Relaxed surfaces of Cs5V2Se6 (C2/m)

Miller indices refer to the conventional cell with roughly a = 14.5 Å, b = 7.6 Å, c = 11.4 Å, beta = 114.8°. A slab's termination, or an adsorbate's site, needn't be the most stable one. Unless it was free, the lattice is the bulk crystal's, which may come from another functional.

A (001) slab (20 Cs, 24 Se and 8 V atoms, net moment 4 μB), relaxed in PBEsol:
52
Lattice="7.8618 0 0 -1.1708 12.8702 0 0 0 37.4196" pbc="T T F"
Cs 6.202 1.093 8.467
Se -0.486 12.639 10.343
Se 4.118 6.032 10.526
Cs 5.859 9.157 10.757
Cs 2.43 2.949 10.918
Se 0.943 7.679 11.527
Se 5.349 1.3 11.603
Cs 2.214 11.069 12.183
V 7.358 0.313 12.289
V 2.867 6.707 12.325
Cs 6.747 4.761 12.436
Se 5.794 11.278 13.616
Se 0.648 1.818 13.694
Se 4.058 8.221 13.686
Se 2.33 4.913 13.768
Cs -0.107 8.264 14.79
Cs 4.432 1.924 14.97
V -0.816 12.745 14.959
V 3.611 6.376 15.089
Se 1.234 11.792 15.413
Se 5.614 5.334 15.677
Cs 4.029 10.246 16.62
Cs 0.685 3.774 16.816
Se 7.137 0.352 16.95
Se 2.444 7.021 17.03
Cs 0.394 10.959 18.583
Cs 5.445 6.441 18.837
Se 3.394 10.379 20.389
Se -0.128 4.178 20.47
Cs 6.324 0.756 20.603
Cs 1.81 7.154 20.799
Se 0.225 12.067 21.743
Se 4.605 5.608 22.007
V 2.228 11.025 22.331
Cs 2.578 2.606 22.45
V 6.655 4.656 22.461
Cs 5.946 9.137 22.63
Se 6.361 2.712 23.726
Se 1.781 9.179 23.734
Se 3.509 12.487 23.652
Se 0.044 6.122 23.803
Cs -0.908 12.64 24.984
V -0.349 4.217 25.131
V 2.971 10.694 25.095
Cs 3.624 6.332 25.237
Se 1.66 3.231 25.816
Se 4.896 9.722 25.893
Cs 4.579 1.581 26.501
Cs -0.021 8.244 26.663
Se 1.721 11.369 26.894
Se 6.324 4.761 27.076
Cs 0.807 3.438 28.953
